Relaxed structures: P21 Te2O5(001) on Ima2 Ca2Ga2O5(010)

3 cells of Te2O5(001) on 1 of Ca2Ga2O5(010), with [100] along [001]; the film is strained by +3.8% and −0.5% in the plane and −1.6% along its normal. The learned potential PET-MAD placed the film on the substrate, for up to three pairs of terminations. DFT then relaxed up to 6 Å on each side of the interface, with the rest of the substrate held and the rest of the film rigid, and the same atoms of each slab alone.

The interface (28 Ca, 28 Ga, 160 O and 36 Te atoms), relaxed in r2SCAN+rVV10:
252
Lattice="5.3456 0 0 0 14.5744 0 0 0 56" pbc="T T F"
O 0.966 7.349 6.825
O 4.321 14.499 6.759
O 0.661 10.903 7.146
O 2.605 2.127 7.373
O 2.974 5.313 7.46
Ca 0.232 1.568 7.612
Ga 2.335 10.752 7.647
Ca 5.219 5.728 7.79
Ga 3.002 0.343 7.899
Ga 2.431 7.142 7.903
Ca 5.245 8.951 7.938
Ca 5.266 12.844 7.941
O 2.944 9.092 8.041
Ga 2.473 3.733 8.219
O 3.184 12.1 8.392
O 0.593 3.687 8.532
O 1.438 0.03 8.878
O 4.076 7.094 9.252
O 4.079 0.369 9.45
O 1.45 6.929 9.472
O 3.296 3.6 9.915
Ga 5.17 3.606 10.249
O 0.281 9.372 10.219
O 0.256 12.562 10.287
Ca 2.703 12.98 10.414
Ca 2.694 8.796 10.474
Ga 0.06 7.274 10.667
Ga 0.077 14.538 10.684
Ca 2.76 5.681 10.849
Ca 2.679 1.587 10.862
O 0.342 2.029 11.021
Ga 5.182 10.939 11.044
O 0.127 5.17 11.109
O 3.311 10.913 11.357
O 4.075 7.5 12.034
O 4.075 14.361 12.034
O 1.402 7.5 12.087
O 1.402 14.361 12.087
O 0.63 10.931 12.766
O 2.922 2.052 13.06
O 2.922 5.235 13.06
Ga 2.505 10.931 13.064
Ca 0.016 1.56 13.305
Ca 0.016 5.727 13.305
Ga 2.751 0 13.453
Ga 2.751 7.287 13.453
Ca 0.016 8.848 13.601
Ca 0.016 13.014 13.601
Ga 2.505 3.644 13.842
O 2.922 9.339 13.846
O 2.922 12.522 13.846
O 0.63 3.644 14.14
O 1.402 0.213 14.819
O 1.402 7.074 14.819
O 4.075 0.213 14.872
O 4.075 7.074 14.872
O 3.303 3.644 15.551
Ga 5.178 3.644 15.849
O 0.249 9.339 15.845
O 0.249 12.522 15.845
Ca 2.688 8.848 16.09
Ca 2.688 13.014 16.09
Ga 0.078 0 16.238
Ga 0.078 7.287 16.238
Ca 2.688 1.56 16.386
Ca 2.688 5.727 16.386
O 0.249 2.052 16.631
O 0.249 5.235 16.631
Ga 5.178 10.931 16.627
O 3.303 10.931 16.925
O 4.075 7.5 17.604
O 4.075 14.361 17.604
O 1.402 7.5 17.657
O 1.402 14.361 17.657
O 0.63 10.931 18.336
O 2.922 2.052 18.63
O 2.922 5.235 18.63
Ga 2.505 10.931 18.634
Ca 0.016 1.56 18.875
Ca 0.016 5.727 18.875
Ga 2.751 0 19.023
Ga 2.751 7.287 19.023
Ca 0.016 8.848 19.171
Ca 0.016 13.014 19.171
Ga 2.505 3.644 19.412
O 2.922 9.339 19.417
O 2.922 12.522 19.417
O 0.63 3.644 19.71
O 1.402 0.197 20.372
O 1.393 7.091 20.399
O 4.066 7.092 20.443
O 4.066 0.2 20.5
O 3.303 3.631 21.109
O 0.309 9.387 21.335
Ga 5.175 3.617 21.427
O 0.27 12.509 21.37
Ca 2.635 8.915 21.595
Ca 2.709 12.986 21.625
Ca 2.639 5.713 21.848
Ga 0.063 7.358 21.816
Ga 0.117 14.534 21.826
Ca 2.736 1.579 22.042
O 0.293 2.024 22.182
O 0.17 5.259 22.16
Ga 5.191 10.934 22.175
O 3.332 10.915 22.554
O 4.106 7.886 23.093
O 1.511 14.382 23.192
O 1.334 7.508 23.309
O 4.215 14.133 23.279
O 0.659 10.927 23.819
O 3.331 2.297 24.15
O 2.893 5.488 24.072
Ga 2.497 10.819 24.216
Ca 0.015 5.465 24.424
Ga 2.9 7.419 24.388
Ca 0.157 1.674 24.504
Ga 2.835 14.246 24.531
Ga 2.664 3.798 24.905
Ca 0.101 8.945 24.889
Ca 0.198 12.899 24.994
O 0.907 3.636 25.137
O 2.493 9.193 25.121
O 2.571 12.425 25.098
O 4.334 7.079 25.832
O 1.676 0.419 25.864
O 4.179 0.052 25.995
O 4.591 10.778 26.082
O 3.794 4.389 26.324
Te 3.032 1.015 27.164
Te 3.34 5.96 27.225
Te 3.378 11.041 27.456
O 2.299 9.54 28.276
O 2.178 14.221 28.276
O 2.141 4.761 28.434
O 4.855 5.644 28.392
O 4.74 0.692 28.458
O 4.863 10.432 28.55
O 3.783 2.905 29.428
O 1.118 7.417 29.445
O 3.792 7.707 29.395
O 1.144 2.477 29.476
O 1.146 12.211 29.501
O 3.793 12.533 29.464
Te 2.329 8.777 30.041
Te 4.945 1.514 30.127
Te 2.284 3.934 30.065
Te 2.277 13.664 30.089
Te 4.987 6.363 30.191
Te 5.026 11.211 30.28
O 0.778 0.059 30.766
O 0.801 4.962 30.816
O 3.511 5.265 30.847
O 0.888 9.818 30.807
O 3.466 0.382 30.861
O 3.546 10.073 30.879
O 2.396 3.036 31.747
O 2.431 7.864 31.715
O 2.441 12.691 31.727
O 5.016 2.28 31.862
O 5.056 7.207 31.875
O 5.095 12.006 31.963
Te 3.711 3.315 33.106
Te 3.711 8.174 33.106
Te 3.711 13.032 33.106
O 3.329 1.64 33.892
O 3.329 6.498 33.892
O 3.329 11.356 33.892
O 1.951 4.026 34
O 1.951 8.884 34
O 1.951 13.742 34
Te 1.636 0.845 34.781
Te 1.636 5.703 34.781
Te 1.636 10.561 34.781
O 0.268 4.692 35.979
O 0.268 9.55 35.979
O 0.268 14.409 35.979
O 2.902 0.458 36.156
O 2.902 5.316 36.156
O 2.902 10.174 36.156
O 1.636 2.56 36.977
O 4.302 2.578 37.001
O 1.636 7.418 36.977
O 4.302 7.436 37.001
O 1.636 12.276 36.977
O 4.302 12.295 37.001
Te 0.279 3.836 37.626
Te 0.279 8.694 37.626
Te 0.279 13.552 37.626
Te 2.981 1.413 37.812
Te 2.981 6.271 37.812
Te 2.981 11.13 37.812
O 4.287 0.142 38.427
O 4.287 5 38.427
O 4.287 9.858 38.427
O 1.62 0.145 38.492
O 1.62 5.003 38.492
O 1.62 9.861 38.492
O 0.324 2.862 39.277
O 0.324 7.721 39.277
O 0.324 12.579 39.277
O 3.025 2.329 39.445
O 3.025 7.187 39.445
O 3.025 12.045 39.445
Te 1.652 3.315 40.612
Te 1.652 8.174 40.612
Te 1.652 13.032 40.612
O 1.27 1.64 41.398
O 1.27 6.498 41.398
O 1.27 11.356 41.398
O 5.238 4.026 41.506
O 5.238 8.884 41.506
O 5.238 13.742 41.506
Te 4.923 0.845 42.287
Te 4.923 5.703 42.287
Te 4.923 10.561 42.287
O 3.555 4.692 43.485
O 3.555 9.55 43.485
O 3.555 14.409 43.485
O 0.868 0.484 43.664
O 0.868 5.342 43.664
O 0.868 10.2 43.664
O 5.057 2.704 44.532
O 5.057 7.562 44.532
O 5.057 12.42 44.532
O 2.399 2.502 44.57
O 2.399 7.36 44.57
O 2.399 12.219 44.57
Te 3.625 3.889 45.191
Te 3.625 8.747 45.191
Te 3.625 13.605 45.191
Te 0.969 1.436 45.332
Te 0.969 6.294 45.332
Te 0.969 11.152 45.332
O 2.175 0.075 45.96
O 4.875 0.303 46.014
O 2.175 4.933 45.96
O 4.875 5.161 46.014
O 2.175 9.791 45.96
O 4.875 10.019 46.014
O 3.666 3.011 46.908
O 3.666 7.869 46.908
O 3.666 12.727 46.908
O 1.062 2.247 47.051
O 1.062 7.106 47.051
O 1.062 11.964 47.051
Te 5.091 3.104 48.238
Te 5.091 7.962 48.238
Te 5.091 12.82 48.238
O 4.518 1.703 49.193
O 4.518 6.561 49.193
O 4.518 11.419 49.193

The strained slab of P21 Te2O5(001) alone (90 O and 36 Te atoms), relaxed in r2SCAN+rVV10:
126
Lattice="5.3456 0 0 0 14.5744 0 0 0 38.4" pbc="T T F"
O 4.172 4.07 7.797
O 4.173 8.928 7.797
O 4.173 13.786 7.797
Te 3.645 0.672 8.664
Te 3.644 5.53 8.665
Te 3.645 10.389 8.665
O 2.323 4.783 9.9
O 2.324 9.643 9.9
O 2.324 14.501 9.9
O 5.053 0.633 10.005
O 5.053 5.492 10.004
O 5.054 10.35 10.004
O 3.721 2.694 10.899
O 3.722 7.553 10.898
O 3.722 12.411 10.898
O 1.056 2.689 10.952
O 1.056 7.548 10.952
O 1.056 12.406 10.952
Te 2.371 3.925 11.583
Te 2.372 8.783 11.583
Te 2.371 13.641 11.583
Te 5.061 1.516 11.707
Te 5.06 6.374 11.707
Te 5.061 11.233 11.707
O 1.045 0.254 12.345
O 1.044 5.112 12.345
O 1.045 9.971 12.344
O 3.717 0.239 12.375
O 3.717 5.097 12.375
O 3.716 9.956 12.375
O 2.449 2.985 13.243
O 2.449 7.844 13.243
O 2.449 12.702 13.243
O 5.082 2.332 13.4
O 5.082 7.19 13.4
O 5.082 12.048 13.4
Te 3.744 3.306 14.62
Te 3.744 8.164 14.62
Te 3.744 13.022 14.62
O 3.362 1.631 15.405
O 3.362 6.489 15.405
O 3.362 11.347 15.405
O 1.984 4.016 15.513
O 1.984 8.874 15.513
O 1.984 13.732 15.513
Te 1.669 0.836 16.295
Te 1.669 5.694 16.295
Te 1.669 10.552 16.295
O 0.301 4.683 17.492
O 0.301 9.541 17.492
O 0.301 14.399 17.492
O 2.935 0.448 17.669
O 2.935 5.306 17.669
O 2.935 10.164 17.669
O 1.669 2.551 18.49
O 4.335 2.569 18.515
O 1.669 7.409 18.49
O 4.335 7.427 18.515
O 1.669 12.267 18.49
O 4.335 12.285 18.515
Te 0.312 3.826 19.139
Te 0.312 8.685 19.139
Te 0.312 13.543 19.139
Te 3.014 1.404 19.326
Te 3.014 6.262 19.326
Te 3.014 11.12 19.326
O 4.32 0.132 19.94
O 4.32 4.99 19.94
O 4.32 9.849 19.94
O 1.653 0.135 20.006
O 1.653 4.993 20.006
O 1.653 9.851 20.006
O 0.357 2.853 20.791
O 0.357 7.711 20.791
O 0.357 12.569 20.791
O 3.058 2.319 20.959
O 3.058 7.177 20.959
O 3.058 12.035 20.959
Te 1.685 3.306 22.126
Te 1.685 8.164 22.126
Te 1.685 13.022 22.126
O 1.303 1.631 22.911
O 1.303 6.489 22.911
O 1.303 11.347 22.911
O 5.271 4.016 23.019
O 5.271 8.874 23.019
O 5.271 13.732 23.019
Te 4.956 0.836 23.801
Te 4.956 5.694 23.801
Te 4.956 10.552 23.801
O 3.588 4.683 24.998
O 3.588 9.541 24.998
O 3.588 14.399 24.998
O 0.901 0.474 25.177
O 0.901 5.333 25.177
O 0.901 10.191 25.177
O 5.09 2.694 26.046
O 5.09 7.552 26.046
O 5.09 12.411 26.046
O 2.432 2.493 26.084
O 2.432 7.351 26.084
O 2.432 12.209 26.084
Te 3.658 3.879 26.704
Te 3.658 8.737 26.704
Te 3.658 13.596 26.704
Te 1.002 1.427 26.845
Te 1.002 6.285 26.845
Te 1.002 11.143 26.845
O 2.208 0.065 27.473
O 4.908 0.293 27.527
O 2.208 4.923 27.473
O 4.908 5.152 27.527
O 2.208 9.782 27.473
O 4.908 10.01 27.527
O 3.699 3.001 28.422
O 3.699 7.859 28.422
O 3.699 12.718 28.422
O 1.095 2.238 28.564
O 1.095 7.096 28.564
O 1.095 11.954 28.564
Te 5.124 3.095 29.752
Te 5.124 7.953 29.752
Te 5.124 12.811 29.752
O 4.551 1.694 30.707
O 4.551 6.552 30.707
O 4.551 11.41 30.707

The interface (28 Ca, 28 Ga, 160 O and 36 Te atoms), relaxed in r2SCAN+rVV10:
252
Lattice="5.3456 0 0 0 14.5744 0 0 0 56" pbc="T T F"
O 1.135 7.356 6.795
O 1.134 14.507 6.795
O 0.627 10.93 7.197
O 3.067 2.041 7.425
O 3.063 5.251 7.421
Ga 2.344 10.927 7.612
Ca 5.335 1.585 7.727
Ca 5.335 5.705 7.72
Ga 2.546 0.203 7.906
Ga 2.546 7.092 7.906
Ca 5.325 8.951 7.918
Ca 5.324 12.91 7.917
O 3.025 9.343 8.116
O 3.023 12.51 8.118
Ga 2.588 3.647 8.157
O 0.711 3.646 8.504
O 4.104 0.163 9.113
O 4.104 7.12 9.116
O 1.469 0.322 9.43
O 1.469 6.966 9.43
O 3.329 3.645 9.894
Ga 5.196 3.645 10.215
O 0.266 9.338 10.221
O 0.263 12.525 10.221
Ca 2.705 8.831 10.428
Ca 2.707 13.031 10.425
Ga 0.074 7.301 10.637
Ga 0.074 14.561 10.638
Ca 2.735 1.608 10.821
Ca 2.733 5.681 10.821
O 0.163 2.063 11.04
O 0.165 5.223 11.042
Ga 5.187 10.931 11.012
O 3.307 10.931 11.31
O 4.075 7.5 12.001
O 4.075 14.361 12.001
O 1.402 7.5 12.053
O 1.402 14.361 12.053
O 0.63 10.931 12.733
O 2.922 2.052 13.026
O 2.922 5.235 13.026
Ga 2.505 10.931 13.03
Ca 0.016 1.56 13.271
Ca 0.016 5.727 13.271
Ga 2.751 0 13.419
Ga 2.751 7.287 13.419
Ca 0.016 8.848 13.568
Ca 0.016 13.014 13.568
Ga 2.505 3.644 13.809
O 2.922 9.339 13.813
O 2.922 12.522 13.813
O 0.63 3.644 14.106
O 1.402 0.213 14.786
O 4.075 0.213 14.838
O 1.402 7.074 14.786
O 4.075 7.074 14.838
O 3.303 3.644 15.518
Ga 5.178 3.644 15.815
O 0.249 9.339 15.811
O 0.249 12.522 15.811
Ca 2.688 8.848 16.056
Ca 2.688 13.014 16.056
Ga 0.078 0 16.205
Ga 0.078 7.287 16.205
Ca 2.688 1.56 16.353
Ca 2.688 5.727 16.353
O 0.249 2.052 16.598
O 0.249 5.235 16.598
Ga 5.178 10.931 16.594
O 3.303 10.931 16.891
O 1.402 7.5 17.623
O 4.075 7.5 17.571
O 1.402 14.361 17.623
O 4.075 14.361 17.571
O 0.63 10.931 18.303
O 2.922 2.052 18.596
O 2.922 5.235 18.596
Ga 2.505 10.931 18.6
Ca 0.016 1.56 18.842
Ca 0.016 5.727 18.842
Ga 2.751 0 18.99
Ga 2.751 7.287 18.99
Ca 0.016 8.848 19.138
Ca 0.016 13.014 19.138
Ga 2.505 3.644 19.379
O 2.922 9.339 19.383
O 2.922 12.522 19.383
O 0.63 3.644 19.676
O 1.321 0.161 20.262
O 1.397 7.107 20.336
O 4.075 7.093 20.443
O 4.022 0.197 20.501
O 3.342 3.692 21.035
Ga 5.19 3.651 21.408
O 0.253 9.404 21.388
O 0.077 12.518 21.437
Ca 2.558 1.646 21.606
Ca 2.713 8.86 21.606
Ca 2.777 12.94 21.575
Ga 0.116 7.321 21.795
Ga 0.077 14.552 21.832
Ca 2.729 5.716 21.959
O 0.288 2.026 22.117
O 0.303 5.24 22.147
Ga 5.118 10.917 22.298
O 3.215 10.929 22.565
O 1.61 14.288 22.959
O 1.508 7.449 23.138
O 4.228 7.663 23.213
O 4.343 14.306 23.506
O 3.091 2.179 23.68
O 0.478 10.91 24.021
O 3.245 5.174 24.148
Ga 2.779 0.39 24.223
Ga 2.375 10.819 24.222
Ca 0.014 1.913 24.47
Ca 0.137 5.635 24.463
Ga 2.858 7.407 24.475
Ga 2.647 3.587 24.814
Ca 0.46 13.22 24.921
O 2.659 9.251 25.024
O 0.904 3.726 25.125
Ca 0.245 8.737 25.051
O 2.513 12.285 25.317
O 1.643 0.605 25.624
O 1.598 6.88 25.851
O 4.14 7.137 25.962
O 3.684 2.651 26.172
O 4.398 13.536 26.656
Te 3.554 11.957 27.096
Te 2.936 6.378 27.232
Te 3.006 1.427 27.421
O 2.095 7.826 28.228
O 1.989 2.814 28.33
O 2.139 12.583 28.285
O 4.645 6.783 28.423
O 4.674 1.9 28.45
O 4.895 11.868 28.613
O 3.664 4.61 29.419
O 1.021 5.003 29.435
O 3.662 9.606 29.375
O 1.006 9.866 29.438
O 1.003 0.113 29.468
O 3.646 14.381 29.462
Te 2.201 8.489 30.021
Te 2.17 3.597 30.067
Te 4.852 6.032 30.127
Te 2.179 13.288 30.094
Te 4.865 1.159 30.193
Te 4.882 10.883 30.199
O 0.727 7.437 30.709
O 3.359 2.26 30.839
O 0.694 2.578 30.787
O 3.383 7.166 30.807
O 3.426 12.03 30.887
O 0.793 12.232 30.879
O 2.28 4.528 31.728
O 2.308 9.397 31.705
O 2.297 14.269 31.728
O 4.91 5.257 31.849
O 4.942 0.377 31.896
O 4.944 10.073 31.894
Te 3.583 4.24 33.096
Te 3.583 9.098 33.096
Te 3.583 13.956 33.096
O 3.201 1.057 33.881
O 3.201 5.915 33.881
O 3.201 10.773 33.881
O 1.824 3.53 33.989
O 1.824 8.388 33.989
O 1.824 13.246 33.989
Te 1.509 1.852 34.771
Te 1.509 6.71 34.771
Te 1.509 11.568 34.771
O 0.141 2.863 35.968
O 0.141 7.721 35.968
O 0.141 12.579 35.968
O 2.775 2.239 36.145
O 2.775 7.098 36.145
O 2.775 11.956 36.145
O 1.509 0.137 36.966
O 4.175 0.118 36.99
O 1.509 4.995 36.966
O 4.175 4.977 36.99
O 4.175 9.835 36.99
O 1.509 9.853 36.966
Te 0.152 3.719 37.615
Te 0.152 8.577 37.615
Te 0.152 13.435 37.615
Te 2.853 1.284 37.802
Te 2.853 6.142 37.802
Te 2.853 11 37.802
O 4.16 2.555 38.416
O 4.16 7.413 38.416
O 4.16 12.271 38.416
O 1.493 2.552 38.482
O 1.493 7.41 38.482
O 1.493 12.268 38.482
O 0.197 4.693 39.267
O 0.197 9.551 39.267
O 0.197 14.409 39.267
O 2.897 0.368 39.435
O 2.897 5.227 39.435
O 2.897 10.085 39.435
Te 1.524 4.24 40.602
Te 1.524 9.098 40.602
Te 1.524 13.956 40.602
O 1.142 1.057 41.387
O 1.142 5.915 41.387
O 1.142 10.773 41.387
O 5.11 3.53 41.495
O 5.11 8.388 41.495
O 5.11 13.246 41.495
Te 4.796 1.852 42.277
Te 4.796 6.71 42.277
Te 4.796 11.568 42.277
O 3.427 2.863 43.474
O 3.427 7.721 43.474
O 3.427 12.579 43.474
O 0.74 2.213 43.653
O 0.74 7.071 43.653
O 0.74 11.929 43.653
O 4.93 4.851 44.522
O 4.93 9.71 44.522
O 4.93 14.568 44.522
O 2.271 0.195 44.56
O 2.271 5.053 44.56
O 2.271 9.911 44.56
Te 3.498 3.666 45.18
Te 3.498 8.524 45.18
Te 3.498 13.383 45.18
Te 0.842 1.261 45.321
Te 0.842 6.119 45.321
Te 0.842 10.977 45.321
O 2.048 2.622 45.949
O 2.048 7.48 45.949
O 2.048 12.338 45.949
O 4.748 2.394 46.003
O 4.748 7.252 46.003
O 4.748 12.11 46.003
O 3.539 4.544 46.898
O 3.539 9.402 46.898
O 3.539 14.261 46.898
O 0.934 0.45 47.04
O 0.934 5.308 47.04
O 0.934 10.166 47.04
Te 4.964 4.451 48.227
Te 4.964 9.309 48.227
Te 4.964 14.167 48.227
O 4.391 0.994 49.183
O 4.391 5.852 49.183
O 4.391 10.71 49.183

The interface (28 Ca, 28 Ga, 160 O and 36 Te atoms), relaxed in r2SCAN+rVV10:
252
Lattice="5.3456 0 0 0 14.5744 0 0 0 56" pbc="T T F"
O 4.294 7.371 6.765
O 4.292 14.496 6.764
O 0.68 10.931 7.16
O 2.547 2.04 7.438
O 2.545 5.252 7.437
Ca 0.135 1.558 7.641
Ca 0.135 5.734 7.643
Ga 2.343 10.93 7.749
Ga 2.946 0.212 7.941
Ga 2.948 7.081 7.942
Ca 5.263 8.989 7.949
Ca 5.263 12.876 7.947
Ga 2.386 3.646 8.256
O 3.023 9.388 8.307
O 3.023 12.471 8.307
O 0.476 3.645 8.532
O 1.366 0.091 9.017
O 1.368 7.196 9.022
O 4.041 0.398 9.464
O 4.044 6.891 9.464
O 3.253 3.644 9.945
Ga 5.131 3.643 10.258
O 0.219 9.327 10.275
O 0.214 12.536 10.273
Ca 2.695 8.833 10.49
Ca 2.697 13.03 10.489
Ga 0.078 7.297 10.651
Ga 0.078 14.568 10.651
Ca 2.647 1.607 10.849
Ca 2.647 5.682 10.848
Ga 5.162 10.932 11.049
O 0.302 2.079 11.058
O 0.3 5.208 11.059
O 3.288 10.931 11.345
O 4.075 7.5 12.024
O 4.075 14.361 12.024
O 1.402 7.5 12.077
O 1.402 14.361 12.077
O 0.63 10.931 12.756
O 2.922 2.052 13.049
O 2.922 5.235 13.049
Ga 2.505 10.931 13.054
Ca 0.016 1.56 13.295
Ca 0.016 5.727 13.295
Ga 2.751 0 13.443
Ga 2.751 7.287 13.443
Ca 0.016 8.848 13.591
Ca 0.016 13.014 13.591
Ga 2.505 3.644 13.832
O 2.922 9.339 13.836
O 2.922 12.522 13.836
O 0.63 3.644 14.13
O 1.402 0.213 14.809
O 1.402 7.074 14.809
O 4.075 0.213 14.862
O 4.075 7.074 14.862
O 3.303 3.644 15.541
Ga 5.178 3.644 15.839
O 0.249 9.339 15.834
O 0.249 12.522 15.834
Ca 2.688 8.848 16.08
Ca 2.688 13.014 16.08
Ga 0.078 0 16.228
Ga 0.078 7.287 16.228
Ca 2.688 1.56 16.376
Ca 2.688 5.727 16.376
O 0.249 2.052 16.621
O 0.249 5.235 16.621
Ga 5.178 10.931 16.617
O 3.303 10.931 16.915
O 1.402 7.5 17.647
O 4.075 7.5 17.594
O 1.402 14.361 17.647
O 4.075 14.361 17.594
O 0.63 10.931 18.326
O 2.922 2.052 18.619
O 2.922 5.235 18.619
Ga 2.505 10.931 18.624
Ca 0.016 1.56 18.865
Ca 0.016 5.727 18.865
Ga 2.751 0 19.013
Ga 2.751 7.287 19.013
Ca 0.016 8.848 19.161
Ca 0.016 13.014 19.161
Ga 2.505 3.644 19.402
O 2.922 9.339 19.406
O 2.922 12.522 19.406
O 0.63 3.644 19.7
O 1.43 0.192 20.407
O 4.117 0.226 20.385
O 1.408 7.093 20.4
O 4.074 7.073 20.426
O 3.324 3.645 21.103
Ga 5.2 3.644 21.428
O 0.217 9.333 21.378
O 0.22 12.495 21.352
Ca 2.658 8.883 21.611
Ca 2.672 12.962 21.637
Ga 0.062 7.319 21.797
Ga 0.089 14.534 21.805
Ca 2.721 1.533 21.883
Ca 2.687 5.732 21.904
O 0.321 2.077 22.228
O 0.249 5.272 22.175
Ga 5.133 10.931 22.165
O 3.267 10.891 22.487
O 4.032 14.39 23.042
O 4.063 7.546 23.164
O 1.347 7.594 23.294
O 1.321 14.244 23.278
O 0.621 10.9 23.817
O 2.987 1.999 24.123
O 2.932 5.109 24.071
Ga 2.469 10.968 24.232
Ca 5.215 5.613 24.437
Ga 2.79 14.436 24.445
Ca 5.291 1.587 24.536
Ga 2.244 3.544 24.542
Ga 2.732 7.498 24.524
Ca 5.331 8.89 24.806
O 3.115 12.536 24.866
O 3.036 9.374 25.023
Ca 0.071 12.905 25.057
O 0.59 3.639 25.163
O 1.515 0.219 25.908
O 3.838 6.815 25.9
O 4.062 0.203 25.957
O 1.321 7.029 26.004
O 1.24 11.034 26.226
Te 2.457 5.856 26.989
Te 2.724 0.052 27.384
Te 2.195 10.075 27.463
O 3.4 1.763 28.155
O 3.451 6.783 28.348
O 3.358 11.377 28.343
O 0.857 0.642 28.393
O 0.846 5.782 28.416
O 0.7 10.531 28.603
O 1.827 3.525 29.319
O 4.451 3.925 29.397
O 1.785 8.41 29.531
O 1.736 13.063 29.515
O 4.434 13.537 29.479
O 4.436 8.786 29.568
Te 3.3 2.466 29.962
Te 0.638 0.02 30.131
Te 0.66 4.891 30.077
Te 3.317 7.324 30.137
Te 3.287 12.148 30.127
Te 0.586 9.738 30.322
O 2.161 1.094 30.748
O 4.8 1.464 30.662
O 4.821 6.323 30.762
O 2.135 5.997 30.855
O 2.115 10.807 30.94
O 4.767 11.171 30.883
O 3.165 3.325 31.693
O 0.58 4.095 31.803
O 3.175 8.283 31.77
O 3.187 13.113 31.762
O 0.557 13.867 31.878
O 0.49 8.962 32.011
Te 1.882 3.102 33.114
Te 1.882 7.96 33.114
Te 1.882 12.819 33.114
O 2.264 4.778 33.9
O 2.264 9.636 33.9
O 2.264 14.494 33.9
O 3.641 2.392 34.008
O 3.641 7.25 34.008
O 3.641 12.108 34.008
Te 3.956 0.714 34.789
Te 3.956 5.573 34.789
Te 3.956 10.431 34.789
O 5.324 1.725 35.987
O 5.324 6.584 35.987
O 5.324 11.442 35.987
O 2.691 1.102 36.164
O 2.691 5.96 36.164
O 2.691 10.818 36.164
O 1.29 3.839 37.009
O 3.956 3.858 36.985
O 1.29 8.697 37.009
O 3.956 8.716 36.985
O 1.29 13.556 37.009
O 3.956 13.574 36.985
Te 5.313 2.582 37.634
Te 5.313 7.44 37.634
Te 5.313 12.298 37.634
Te 2.612 0.146 37.821
Te 2.612 5.005 37.821
Te 2.612 9.863 37.821
O 1.305 1.418 38.435
O 1.305 6.276 38.435
O 1.305 11.134 38.435
O 3.972 1.415 38.501
O 3.972 6.273 38.501
O 3.972 11.131 38.501
O 5.268 3.555 39.286
O 5.268 8.413 39.286
O 5.268 13.271 39.286
O 2.568 4.089 39.454
O 2.568 8.947 39.454
O 2.568 13.806 39.454
Te 3.941 3.102 40.621
Te 3.941 7.96 40.621
Te 3.941 12.819 40.621
O 4.323 4.778 41.406
O 4.323 9.636 41.406
O 4.323 14.494 41.406
O 0.355 2.392 41.514
O 0.355 7.25 41.514
O 0.355 12.108 41.514
Te 0.669 0.714 42.295
Te 0.669 5.573 42.295
Te 0.669 10.431 42.295
O 2.038 1.725 43.493
O 2.038 6.584 43.493
O 2.038 11.442 43.493
O 4.725 1.076 43.672
O 4.725 5.934 43.672
O 4.725 10.792 43.672
O 0.535 3.714 44.54
O 0.535 8.572 44.54
O 0.535 13.43 44.54
O 3.194 3.916 44.578
O 3.194 8.774 44.578
O 3.194 13.632 44.578
Te 1.968 2.529 45.199
Te 1.968 7.387 45.199
Te 1.968 12.245 45.199
Te 4.623 0.123 45.34
Te 4.623 4.982 45.34
Te 4.623 9.84 45.34
O 0.717 1.257 46.022
O 3.417 1.485 45.968
O 0.717 6.115 46.022
O 3.417 6.343 45.968
O 0.717 10.973 46.022
O 3.417 11.201 45.968
O 1.926 3.407 46.917
O 1.926 8.265 46.917
O 1.926 13.123 46.917
O 4.531 4.17 47.059
O 4.531 9.028 47.059
O 4.531 13.887 47.059
Te 0.501 3.314 48.246
Te 0.501 8.172 48.246
Te 0.501 13.03 48.246
O 1.074 4.715 49.202
O 1.074 9.573 49.202
O 1.074 14.431 49.202
